Relaxed structures from a DFT study of interstitial H near the interface of Hf0.5Zr0.5O2/SiO2 on Si(001)

They can include metastable forms and reference structures, such as a clean host or a free molecule. Learned potentials proposed many of the starting structures, and made any amorphous part.

A periodic cell (H5Hf17O130Si122Zr16, net moment 1 μB), relaxed in r2SCAN:
290
Lattice="10.8885 0 0 0 10.8885 0 1.0861 -0.355 38.0228" pbc="T T T"
O 2.865 2.738 0.144
O 8.329 8.122 0.191
Si 4.044 3.863 0.288
Si 9.473 9.278 0.261
Si 1.604 1.74 0.423
Si 2.015 7.057 0.385
Si 4.114 9.396 0.422
Si 7.213 6.979 0.492
Si 7.522 1.807 0.576
Si 9.194 3.586 0.607
Si 0.252 8.157 1.546
Si 2.838 0.06 1.619
Si 8.496 0.027 1.717
Si 5.684 2.79 1.658
Si 3.041 5.47 1.726
Si 5.645 8.202 1.743
Si 8.319 5.394 1.797
Si 0.113 2.773 1.858
Si 4.282 1.386 2.982
Si 9.794 6.803 3.001
Si 1.54 9.539 3.004
Si 7.045 9.58 3.049
Si 1.572 4.166 3.076
Si 4.355 6.812 3.133
Si 9.795 1.303 3.199
Si 6.938 4.113 3.163
Si 5.64 0.034 4.389
Si 2.938 2.746 4.383
Si 8.359 2.714 4.446
Si 0.224 5.498 4.446
Si 2.922 8.196 4.391
Si 8.413 8.174 4.375
Si 5.656 5.475 4.541
Si 0.266 10.844 4.5
Si 1.616 1.38 5.797
Si 6.99 1.37 5.789
Si 4.26 4.089 5.809
Si 9.742 4.099 5.782
Si 7.067 6.844 5.813
Si 1.577 6.853 5.79
Si 9.743 9.506 5.803
Si 4.294 9.55 5.771
Si 8.369 0.004 7.124
Si 0.222 2.735 7.142
Si 5.645 2.737 7.147
Si 2.918 5.479 7.144
Si 5.67 8.198 7.147
Si 2.96 0.025 7.169
Si 8.401 5.457 7.172
Si 0.213 8.166 7.172
Si 4.322 1.387 8.535
Si 9.724 1.368 8.488
Si 1.569 4.122 8.504
Si 7.006 4.09 8.509
Si 4.301 6.816 8.504
Si 9.751 6.815 8.549
Si 1.577 9.536 8.51
Si 7.034 9.554 8.517
Si 11.063 -0.015 9.843
Si 5.699 0.032 9.883
Si 8.353 2.713 9.865
Si 2.961 2.791 9.851
Si 11.103 5.449 9.899
Si 5.655 5.452 9.876
Si 2.956 8.186 9.87
Si 8.374 8.183 9.892
Si 1.568 1.386 11.09
Si 9.688 4.09 11.213
Si 1.59 6.827 11.233
Si 6.994 6.822 11.241
Si 4.357 9.543 11.213
Si 7.032 1.366 11.303
Si 4.323 4.111 11.289
Si 9.711 9.543 11.284
Si 2.97 0.091 12.423
Si 11.065 2.661 12.45
Si 2.969 5.521 12.622
Si 8.342 5.465 12.597
Si 5.683 8.189 12.649
Si 11.114 8.179 12.598
Si 8.334 -0.032 12.714
Si 5.683 2.735 12.678
Si 1.533 4.046 13.728
Si 1.671 9.613 13.771
Si 9.79 1.33 13.948
Si 4.284 1.317 13.953
Si 9.737 6.82 13.953
Si 7.015 4.126 14.056
Si 4.254 6.928 14.066
Si 7.003 9.489 14.175
Si 2.627 2.523 15.086
Si 10.944 5.188 15.094
Si 0.56 0.19 15.191
Si 8.734 2.973 15.212
Si 5.846 5.775 15.335
Si 3.278 8.779 15.25
Si 5.096 10.406 15.266
Si 8.242 7.853 15.479
O 1.571 1.397 15.632
O 9.852 4.088 15.702
O 7.061 6.771 15.787
H 0.853 5.815 16.172
O 3.056 3.341 16.424
O 8.188 2.191 16.54
O 11.202 10.257 16.594
H 5.374 -0.047 16.666
O 5.094 5.436 16.742
O 2.486 8.655 16.715
O 8.911 8.113 16.964
Si 1.282 9.368 17.569
O 6.476 3.582 17.875
Si 7.85 2.736 18.027
Si 2.587 3.386 17.973
O 10.029 5.923 17.984
O 1.061 3.98 18.09
Si 5.304 4.664 18.138
Si 9.779 7.511 18.209
O 11.217 8.254 18.252
O 9.213 3.49 18.53
O 2.675 1.901 18.579
O 3.821 4.216 18.654
Si 10.496 4.51 18.651
O 1.968 10.265 18.728
O 7.41 1.54 18.993
O 5.937 5.581 19.315
Si 2.078 0.77 19.554
O 8.983 7.726 19.635
O 0.579 1.29 19.926
O 6.654 10.093 19.978
O 10.727 4.782 20.221
Si 7.522 0.564 20.264
O 9.125 0.287 20.409
Si 6.364 5.214 20.835
O 2.953 0.604 20.895
Si 10.375 1.051 21.066
O 7.819 4.589 21.131
Si 9.186 8.013 21.226
Hf 5.984 8.825 21.314
O 5.28 4.164 21.467
O 6.339 6.688 21.532
O 10.377 8.977 21.527
O 7.091 1.213 21.667
O 3.257 5.757 21.707
Zr 9.734 4.502 21.847
O 10.028 2.44 21.904
O 4.137 8.239 21.939
O 7.847 8.603 22.043
O 9.333 6.629 22.116
O 2.839 3.153 22.196
Si 3.89 4.363 22.236
O 1.54 7.685 22.157
O 10.985 0.293 22.366
Si 3.005 7.182 22.411
O 5.405 10.275 22.585
Hf 3.164 1.06 22.817
Zr 0.676 9.234 23.112
O 11.294 4.855 23.191
O 2.553 9.98 23.276
Zr 7.558 6.629 23.36
Hf 6.58 0.853 23.555
O 4.928 1.97 23.569
O 1.583 1.825 23.769
O 3.834 4.587 23.898
O 6.44 5.005 23.871
Hf 10.42 1.562 23.971
O 8.404 1.977 24.023
O 8.852 4.89 24.012
O 3.309 7.192 24.086
O 5.856 7.597 24.108
Hf 1.836 3.835 24.21
Zr 4.411 9.201 24.15
O 11.459 7.842 24.684
Zr 10.423 6.051 24.806
O 8.693 7.446 24.846
O 10.616 10.651 24.796
O 6.26 10.136 24.905
O 3.747 0.316 25.014
Hf 5.006 5.921 25.042
Zr 7.47 3.597 25.067
O 10.965 3.102 25.287
O 1.363 5.492 25.534
O 6.576 1.673 25.574
Zr 4.478 2.163 25.776
O 2.647 3.072 25.956
O 5.572 4.05 26.043
Hf 2.12 7.347 26.07
O 3.653 8.787 26.062
O 6.666 6.3 26.384
O 3.737 6.075 26.575
O 8.628 9.725 26.6
Zr 6.803 -0.218 26.784
O 9.893 6.261 26.793
Hf 8.207 7.574 26.812
Hf 10.512 10.484 26.825
O 1.427 0.803 26.936
Zr 3.07 10.567 26.938
O 8.009 3.775 26.958
O 1.142 9.082 26.973
O 9.922 1.505 27.107
Hf 0.922 2.753 27.184
O 4.842 0.768 27.426
O 6.487 8.816 27.641
Zr 6.457 4.888 27.956
O 1.87 6.899 28.122
O 7.332 1.123 28.26
O 10.379 3.96 28.256
O 2.221 3.793 28.395
O 9.651 8.051 28.429
Hf 8.87 2.522 28.455
O 4.865 3.655 28.576
Zr 3.345 5.494 28.562
O 7.997 6.121 28.622
Hf 9.924 5.834 28.903
O 5.204 6.417 28.93
O 2.804 9.673 28.933
O 10.62 10.338 28.972
Zr 0.929 8.568 29.078
H 9.139 8.456 29.152
Zr 5.617 1.831 29.263
O 0.91 1.895 29.444
O 7.285 3.455 29.474
Hf 5.768 8.344 29.471
O 5.42 10.47 29.802
O 3.708 1.471 29.92
O 11.088 6.976 30.194
Hf 2.377 2.973 30.264
O 9.268 1.903 30.362
O 7.443 8.268 30.408
O 2.882 5.125 30.46
Hf 3.585 10.35 30.606
Zr 10.905 0.526 30.677
O 9.566 4.688 30.816
O 4.405 8.456 30.982
O 1.019 9.382 30.99
O 5.855 2.475 31.334
Zr 7.917 3.232 31.487
O 1.991 0.875 31.701
O 1.063 3.676 31.735
Si 10.595 4.505 32.044
Si 7.745 8.43 31.996
O 3.529 3.375 32.128
O 7.088 4.951 32.145
O 9.213 7.88 32.242
Hf 11.211 7.876 32.228
O 9.897 0.11 32.387
O 2.41 7.22 32.364
O 7.483 9.967 32.4
Si 4.849 2.599 32.608
Zr 2.536 5.176 32.56
O 7.817 1.713 32.746
O 11.238 5.825 32.703
O 6.542 7.603 32.798
O 3.238 9.848 32.798
Si 8.422 0.251 33.032
O 4.282 1.13 33.022
O 4.757 5.968 33.049
Hf 4.077 7.965 33.047
Si 2.773 0.486 33.095
O 9.774 3.605 33.153
Si 6.405 5.961 33.169
O 5.449 3.339 33.935
O 11.211 8.735 34.014
O 1.937 0.784 34.41
O 2.449 5.222 34.524
O 7.214 5.862 34.58
O 8.266 0.069 34.653
Si 9.996 3.451 34.814
O 3.433 7.638 34.91
O 11.522 2.896 35.153
O 8.803 2.521 35.343
O 9.276 7.484 35.32
O 3.494 2.56 35.418
O 9.654 4.927 35.367
Si 10.769 8.161 35.448
Si 1.967 1.967 35.532
Si 5.122 2.818 35.463
Si 2.458 6.482 35.541
O 6.209 1.591 35.61
Si 8.506 6.078 35.556
Si 7.82 1.259 35.654
O 11.838 7.006 35.823
O 5.449 3.826 36.705
O 10.817 9.247 36.686
O 1.875 1.282 36.998
O 2.882 5.908 37.002
O 7.879 6.014 37.053
O 8.164 0.803 37.155
H 5.847 9.613 37.233
H 10.765 3.651 37.299
O 4.117 7.906 37.969

A periodic cell (H5Hf17O130Si122Zr16, charge -1), relaxed in r2SCAN:
290
Lattice="10.8885 0 0 0 10.8885 0 1.0861 -0.355 38.0228" pbc="T T T"
O 2.894 2.721 0.194
O 8.357 8.111 0.232
Si 4.076 3.845 0.3
Si 9.51 9.257 0.269
Si 2.056 7.037 0.381
Si 4.151 9.385 0.44
Si 1.646 1.703 0.452
Si 7.236 6.968 0.506
Si 7.545 1.77 0.599
Si 9.217 3.557 0.633
Si 0.287 8.132 1.548
Si 2.877 0.039 1.65
Si 8.537 0.004 1.739
Si 5.715 2.773 1.675
Si 3.073 5.455 1.735
Si 8.342 5.374 1.808
Si 5.675 8.188 1.764
Si 0.143 2.747 1.873
Si 4.315 1.373 3.002
Si 9.822 6.786 3.005
Si 1.566 9.515 3.016
Si 1.599 4.151 3.082
Si 4.379 6.798 3.146
Si 7.076 9.566 3.065
Si 9.824 1.286 3.219
Si 6.963 4.099 3.177
Si 5.67 0.02 4.404
Si 2.963 2.733 4.393
Si 2.947 8.18 4.405
Si 8.441 8.156 4.383
Si 8.384 2.7 4.458
Si 0.249 5.482 4.452
Si 0.295 10.825 4.512
Si 5.679 5.461 4.552
Si 1.64 1.366 5.804
Si 7.015 1.359 5.802
Si 4.282 4.078 5.819
Si 9.767 4.087 5.791
Si 1.598 6.838 5.799
Si 7.091 6.831 5.82
Si 4.318 9.537 5.78
Si 9.767 9.49 5.812
Si 8.393 -0.01 7.131
Si 0.244 2.722 7.148
Si 2.983 0.013 7.176
Si 5.665 2.726 7.154
Si 8.423 5.444 7.179
Si 2.938 5.466 7.152
Si 0.234 8.152 7.18
Si 5.693 8.185 7.154
Si 4.34 1.379 8.541
Si 9.744 1.356 8.493
Si 1.588 4.11 8.51
Si 7.026 4.08 8.514
Si 4.321 6.806 8.508
Si 1.596 9.526 8.514
Si 7.054 9.544 8.522
Si 9.77 6.804 8.554
Si 11.082 -0.025 9.848
Si 5.718 0.025 9.883
Si 8.371 2.703 9.867
Si 2.978 2.781 9.857
Si 5.672 5.442 9.878
Si 11.12 5.437 9.902
Si 2.974 8.177 9.871
Si 8.392 8.173 9.896
Si 1.582 1.379 11.096
Si 9.703 4.08 11.214
Si 1.605 6.819 11.232
Si 7.009 6.814 11.241
Si 4.371 9.54 11.209
Si 7.048 1.359 11.304
Si 4.339 4.104 11.292
Si 9.729 9.535 11.286
Si 2.985 0.084 12.424
Si 11.076 2.653 12.455
Si 2.983 5.516 12.621
Si 8.355 5.455 12.594
Si 5.695 8.188 12.638
Si 11.13 8.169 12.598
Si 8.348 -0.039 12.712
Si 5.699 2.729 12.678
Si 1.545 4.044 13.727
Si 1.683 9.606 13.769
Si 9.746 6.812 13.947
Si 4.298 1.314 13.952
Si 9.795 1.325 13.953
Si 7.026 4.123 14.056
Si 4.266 6.935 14.054
Si 7.013 9.484 14.164
Si 2.638 2.519 15.083
Si 10.953 5.184 15.093
Si 0.568 0.182 15.185
Si 8.737 2.965 15.223
Si 5.851 5.779 15.319
Si 3.293 8.783 15.251
Si 5.114 10.405 15.262
Si 8.248 7.851 15.464
O 1.581 1.389 15.611
O 9.863 4.08 15.691
O 7.07 6.767 15.78
H 0.866 5.818 16.161
O 3.054 3.33 16.422
O 8.182 2.191 16.548
O 11.215 10.256 16.586
H 5.399 -0.052 16.66
O 5.058 5.445 16.698
O 2.51 8.674 16.716
O 8.929 8.143 16.929
Si 1.3 9.379 17.573
O 6.462 3.618 17.82
O 10.011 5.944 17.941
Si 7.827 2.767 18.028
Si 2.566 3.398 17.969
O 1.042 4.001 18.05
Si 5.283 4.691 18.107
Si 9.785 7.534 18.186
O 11.238 8.249 18.226
O 9.198 3.519 18.507
O 2.637 1.922 18.591
O 3.804 4.236 18.63
Si 10.482 4.539 18.631
O 1.969 10.285 18.726
O 7.358 1.6 19.011
O 5.916 5.633 19.249
Si 2.043 0.789 19.572
O 8.987 7.787 19.59
O 11.415 1.278 19.905
O 6.573 10.16 19.995
O 10.729 4.827 20.186
Si 7.461 0.617 20.286
O 9.063 0.317 20.397
Si 6.34 5.294 20.782
O 2.906 0.639 20.915
O 7.792 4.648 21.039
Si 10.317 1.076 21.054
Si 9.187 8.082 21.185
O 5.24 4.253 21.401
O 6.326 6.78 21.442
Hf 5.938 8.902 21.361
O 10.38 9.043 21.487
O 3.208 5.835 21.628
O 7.045 1.269 21.687
Zr 9.695 4.536 21.803
O 4.068 8.321 21.81
O 9.965 2.478 21.855
O 9.332 6.684 22.048
O 7.85 8.672 21.999
O 1.494 7.749 22.15
O 2.83 3.204 22.152
Si 3.846 4.445 22.171
Si 2.972 7.261 22.344
O 10.924 0.344 22.367
O 5.287 10.402 22.6
Hf 3.162 1.137 22.832
O 11.271 4.812 23.131
Zr 11.533 9.302 23.117
Zr 7.563 6.738 23.303
O 2.53 10.049 23.322
Hf 6.499 0.944 23.587
O 4.865 2.065 23.606
O 1.553 1.878 23.735
O 6.412 5.121 23.745
O 3.784 4.706 23.816
O 8.815 4.935 23.884
Hf 10.391 1.629 23.967
O 8.36 2.044 24.015
O 3.302 7.289 24.021
O 5.821 7.731 23.954
Hf 1.841 3.88 24.194
Zr 4.375 9.295 24.162
Zr 10.389 6.096 24.711
O 8.695 7.542 24.748
O 11.446 7.915 24.676
O 10.593 -0.163 24.79
Hf 4.987 6.026 24.929
O 6.237 10.195 24.887
Zr 7.457 3.697 24.974
O 3.702 0.421 25.142
O 10.962 3.142 25.288
O 1.366 5.545 25.449
O 6.514 1.735 25.589
O 5.549 4.131 25.835
O 2.673 3.089 25.927
Zr 4.544 2.311 26.031
Hf 2.107 7.371 26.009
O 3.663 8.797 26.054
O 6.647 6.335 26.225
O 9.725 6.049 26.534
O 3.735 6.062 26.506
O 8.633 9.721 26.618
Hf 8.312 7.535 26.802
Hf 10.496 10.512 26.832
Zr 6.795 10.615 26.787
O 7.936 3.757 26.889
O 1.197 9.158 26.909
O 1.448 0.865 26.974
Zr 2.982 10.499 26.961
O 9.915 1.534 27.099
Hf 0.853 2.805 27.194
O 4.747 0.718 27.446
O 6.428 8.806 27.609
Zr 6.425 4.931 27.797
O 4.959 3.32 28.125
O 1.911 6.962 28.063
O 7.3 1.097 28.208
O 9.902 7.842 28.241
O 10.312 3.957 28.298
Hf 8.828 2.564 28.432
O 2.242 3.751 28.392
O 7.876 6.194 28.401
Zr 3.238 5.535 28.509
O 5.132 6.324 28.892
O 2.739 9.704 28.94
O 10.577 10.342 28.92
Hf 9.79 5.926 29.133
Zr 11.665 8.515 29.051
Zr 5.645 1.755 29.272
Hf 5.765 8.282 29.44
O 0.853 1.911 29.521
O 7.249 3.497 29.455
O 5.401 10.438 29.769
O 3.716 1.478 29.942
O 9.138 1.773 30.303
Hf 2.361 2.938 30.3
O 11.219 6.901 30.255
O 2.907 5.062 30.431
H 8.769 6.418 30.501
O 7.364 8.323 30.45
Hf 3.576 10.333 30.585
Zr 10.834 0.485 30.66
O 9.677 4.389 30.917
O 4.39 8.425 30.949
O 11.77 9.367 30.982
O 5.878 2.42 31.33
Zr 7.938 3.212 31.467
O 1.999 0.839 31.699
O 1.168 3.621 31.884
Si 7.731 8.479 32.012
O 3.599 3.373 32.126
Si 10.662 4.391 32.173
O 7.114 4.912 32.182
Hf 11.184 7.835 32.222
O 9.212 8.012 32.336
O 9.896 0.162 32.431
O 2.432 7.193 32.365
O 7.449 10.017 32.427
Si 4.887 2.563 32.614
Zr 2.588 5.161 32.559
O 11.237 5.782 32.744
O 7.825 1.757 32.819
O 6.555 7.608 32.83
O 3.249 9.825 32.789
O 4.29 1.112 33.048
Hf 4.098 7.951 33.021
Si 8.417 0.28 33.058
Si 2.781 0.463 33.089
O 4.793 5.952 33.054
Si 6.444 5.959 33.176
O 9.871 3.518 33.307
O 5.477 3.295 33.957
O 11.292 8.689 34.036
O 1.96 0.767 34.42
O 2.488 5.194 34.533
O 7.263 5.855 34.591
O 8.287 0.062 34.684
Si 10.046 3.41 34.941
O 3.475 7.62 34.908
O 11.569 2.859 35.297
O 9.336 7.452 35.356
O 3.532 2.517 35.474
O 8.85 2.487 35.491
Si 5.154 2.786 35.48
O 9.681 4.892 35.477
Si 2.51 6.46 35.536
Si 10.833 8.127 35.458
Si 2.012 1.912 35.573
Si 8.541 6.06 35.58
Si 7.846 1.225 35.707
O 6.238 1.567 35.668
O 11.897 6.98 35.878
O 5.476 3.804 36.725
O 10.858 9.221 36.703
O 1.943 1.19 37.031
O 2.956 5.886 37.002
O 7.88 6.028 37.073
O 8.162 0.725 37.209
H 10.814 3.647 37.349
H 5.884 9.608 37.256
O 4.149 7.901 37.994

A periodic cell (H5Hf17O130Si122Zr16, charge +1), relaxed in r2SCAN:
290
Lattice="10.8885 0 0 0 10.8885 0 1.0861 -0.355 38.0228" pbc="T T T"
O 2.851 2.744 0.117
O 8.317 8.124 0.169
Si 4.023 3.876 0.291
Si 9.457 9.284 0.261
Si 1.594 1.746 0.426
Si 2.004 7.068 0.389
Si 4.103 9.401 0.415
Si 7.203 6.984 0.499
Si 7.505 1.819 0.599
Si 9.182 3.593 0.608
Si 0.24 8.169 1.545
Si 2.831 0.066 1.616
Si 8.486 0.033 1.721
Si 5.667 2.808 1.664
Si 3.026 5.481 1.729
Si 5.634 8.211 1.74
Si 8.313 5.403 1.8
Si 0.105 2.783 1.856
Si 4.27 1.396 2.982
Si 9.786 6.813 3.002
Si 1.531 9.549 3.003
Si 1.56 4.175 3.079
Si 4.347 6.821 3.132
Si 7.034 9.586 3.05
Si 9.789 1.311 3.198
Si 6.929 4.126 3.165
Si 5.631 0.045 4.387
Si 8.351 2.723 4.443
Si 2.929 2.756 4.384
Si 0.216 5.509 4.447
Si 2.915 8.206 4.389
Si 8.405 8.184 4.375
Si 0.261 -0.034 4.5
Si 5.649 5.488 4.542
Si 1.609 1.39 5.797
Si 6.984 1.38 5.787
Si 4.254 4.099 5.808
Si 9.735 4.109 5.781
Si 1.572 6.864 5.789
Si 7.061 6.856 5.814
Si 9.737 9.516 5.801
Si 4.287 9.56 5.769
Si 8.364 0.015 7.12
Si 0.216 2.747 7.14
Si 5.64 2.748 7.144
Si 2.913 5.489 7.142
Si 5.665 8.21 7.145
Si 2.955 0.036 7.167
Si 8.396 5.467 7.171
Si 0.208 8.177 7.17
Si 4.319 1.397 8.532
Si 9.719 1.379 8.484
Si 1.565 4.133 8.501
Si 7.002 4.1 8.506
Si 4.298 6.826 8.5
Si 9.748 6.826 8.546
Si 1.573 9.546 8.507
Si 7.031 9.566 8.514
Si 11.059 -0.003 9.839
Si 2.959 2.802 9.847
Si 5.698 0.044 9.88
Si 8.351 2.725 9.861
Si 5.652 5.464 9.871
Si 11.102 5.462 9.896
Si 2.954 8.197 9.865
Si 8.371 8.196 9.888
Si 1.565 1.397 11.084
Si 9.687 4.102 11.207
Si 1.589 6.84 11.23
Si 6.993 6.834 11.234
Si 4.357 9.553 11.207
Si 7.033 1.377 11.299
Si 4.322 4.122 11.284
Si 9.71 9.556 11.28
Si 2.97 0.102 12.413
Si 11.064 2.673 12.445
Si 2.969 5.531 12.616
Si 8.344 5.479 12.588
Si 5.684 8.2 12.643
Si 11.114 8.194 12.593
Si 8.335 -0.018 12.712
Si 5.684 2.747 12.671
Si 1.533 4.057 13.723
Si 1.673 9.627 13.764
Si 4.286 1.325 13.942
Si 9.792 1.345 13.948
Si 9.738 6.833 13.947
Si 7.019 4.139 14.046
Si 4.258 6.934 14.059
Si 7.004 9.502 14.169
Si 2.633 2.533 15.072
Si 10.946 5.202 15.085
Si 0.568 0.208 15.184
Si 8.739 2.993 15.207
Si 3.284 8.784 15.234
Si 5.856 5.786 15.325
Si 5.096 10.416 15.259
Si 8.242 7.867 15.469
O 1.578 1.414 15.641
O 9.856 4.106 15.713
O 7.065 6.784 15.791
H 0.853 5.832 16.165
O 3.083 3.356 16.407
O 8.184 2.224 16.545
O 11.209 10.27 16.59
H 5.368 -0.038 16.661
O 5.117 5.436 16.741
O 2.49 8.65 16.703
O 8.911 8.127 16.964
Si 1.291 9.37 17.545
Si 2.61 3.403 17.948
O 6.498 3.605 17.946
Si 7.872 2.756 18.034
O 10.034 5.937 17.99
O 1.083 3.992 18.075
Si 5.315 4.687 18.143
Si 9.788 7.528 18.194
O 11.223 8.27 18.255
O 9.243 3.494 18.546
O 2.697 1.916 18.56
Si 10.521 4.521 18.627
O 3.834 4.229 18.657
O 1.985 10.264 18.711
O 7.458 1.546 19.003
O 5.921 5.625 19.328
Si 2.085 0.778 19.505
O 9.001 7.743 19.639
O 0.582 1.297 19.878
O 6.667 10.11 20
O 10.77 4.794 20.206
Si 7.541 0.579 20.272
O 9.136 0.269 20.452
Si 6.387 5.233 20.825
O 2.947 0.616 20.867
Si 10.41 1.044 21.038
O 7.849 4.608 21.098
Si 9.213 8.022 21.221
Hf 6.016 8.826 21.317
O 5.323 4.17 21.478
O 6.371 6.698 21.549
O 10.404 8.982 21.546
O 7.098 1.233 21.678
O 3.298 5.771 21.712
Zr 9.758 4.514 21.8
O 10.051 2.431 21.891
O 4.171 8.257 21.97
O 9.37 6.637 22.118
O 7.878 8.611 22.054
O 2.874 3.163 22.194
Si 3.927 4.373 22.23
O 1.576 7.682 22.178
O 11.077 0.309 22.329
Si 3.046 7.188 22.424
O 5.427 10.286 22.608
Hf 3.156 1.059 22.765
Zr 0.713 9.232 23.106
O 11.324 4.812 23.178
O 2.599 9.994 23.305
Zr 7.604 6.652 23.37
Hf 6.599 0.867 23.559
O 4.9 1.935 23.612
O 1.616 1.831 23.765
Hf 10.447 1.603 23.903
O 3.871 4.593 23.896
O 6.486 5.02 23.867
O 8.428 1.995 24.026
O 8.885 4.892 23.987
O 3.351 7.201 24.103
O 5.893 7.615 24.128
Hf 1.876 3.839 24.203
Zr 4.454 9.208 24.164
O 10.6 -0.227 24.727
O 11.499 7.857 24.714
Zr 10.451 6.039 24.785
O 8.746 7.466 24.859
O 6.275 10.154 24.922
Hf 5.057 5.926 25.038
O 3.726 0.316 25.149
Zr 7.545 3.625 25.074
O 11 3.085 25.283
O 1.411 5.478 25.512
O 6.598 1.678 25.581
Zr 4.554 2.207 25.773
O 2.71 3.014 25.951
O 5.611 4.025 25.988
Hf 2.169 7.313 26.063
O 3.706 8.766 26.106
O 6.736 6.261 26.38
O 3.78 6.033 26.57
O 8.661 9.734 26.621
O 9.838 6.033 26.701
Hf 10.562 10.466 26.697
Zr 6.839 10.632 26.803
O 1.462 0.77 26.922
Hf 8.317 7.556 26.856
O 8.026 3.726 26.988
O 1.235 9.117 26.965
Zr 3.053 10.473 26.991
O 9.951 1.461 27.104
Hf 0.922 2.721 27.176
O 4.738 0.876 27.415
O 6.525 8.789 27.627
Zr 6.516 4.897 27.953
O 1.929 6.873 28.115
O 9.93 7.925 28.226
O 7.315 1.103 28.262
O 10.406 3.898 28.277
O 2.233 3.718 28.396
Hf 8.899 2.474 28.486
O 4.905 3.637 28.494
Zr 3.378 5.422 28.564
O 8.028 6.153 28.627
Hf 9.955 5.822 28.872
O 5.223 6.376 28.928
O 2.718 9.723 28.999
O 10.333 10.335 28.97
Zr 0.855 8.439 29.059
H 9.534 9.786 29.064
Zr 5.618 1.865 29.276
O 0.891 1.782 29.455
O 7.302 3.434 29.48
Hf 5.784 8.303 29.462
O 5.419 10.453 29.711
O 3.729 1.484 29.965
O 11.151 6.858 30.204
Hf 2.332 2.921 30.286
O 9.25 1.861 30.399
O 2.904 5.052 30.448
O 7.411 8.234 30.437
Hf 3.638 10.356 30.612
Zr 10.88 0.528 30.819
O 9.534 4.671 30.805
O 4.42 8.457 30.961
O 11.65 9.365 30.952
O 5.816 2.518 31.327
Zr 7.891 3.241 31.519
O 1.957 0.852 31.717
O 1.014 3.648 31.716
Si 10.554 4.485 32.038
Si 7.727 8.398 32.017
O 7.067 4.961 32.146
O 3.463 3.328 32.164
O 2.387 7.198 32.325
O 9.178 7.803 32.26
Hf 11.166 7.832 32.252
O 7.53 9.953 32.381
O 9.895 0.211 32.518
Si 4.815 2.586 32.616
Zr 2.5 5.152 32.568
O 7.734 1.7 32.746
O 11.214 5.785 32.72
O 6.506 7.606 32.83
O 3.199 9.82 32.759
O 4.281 1.083 32.975
O 4.731 5.949 33.038
Hf 4.051 7.936 33.043
Si 8.374 0.266 33.084
Si 2.763 0.457 33.104
O 9.723 3.581 33.137
Si 6.378 5.955 33.187
O 5.418 3.323 33.935
O 11.179 8.724 34.005
O 1.937 0.755 34.418
O 2.435 5.22 34.517
O 7.185 5.845 34.592
O 8.169 0.055 34.684
Si 9.959 3.428 34.812
O 3.4 7.633 34.888
O 11.488 2.867 35.121
O 8.76 2.499 35.325
O 9.625 4.91 35.348
O 9.251 7.47 35.307
O 3.456 2.565 35.394
Si 1.939 1.954 35.535
Si 5.081 2.829 35.479
Si 2.434 6.478 35.546
Si 10.739 8.154 35.453
O 6.157 1.598 35.636
Si 8.483 6.065 35.565
Si 7.763 1.258 35.691
O 11.81 6.993 35.8
O 5.413 3.854 36.698
O 10.8 9.245 36.675
O 1.854 1.281 36.998
O 2.864 5.916 37
O 7.869 6.003 37.06
O 8.133 0.811 37.178
H 5.834 9.616 37.223
H 10.737 3.642 37.288
O 4.106 7.911 37.953
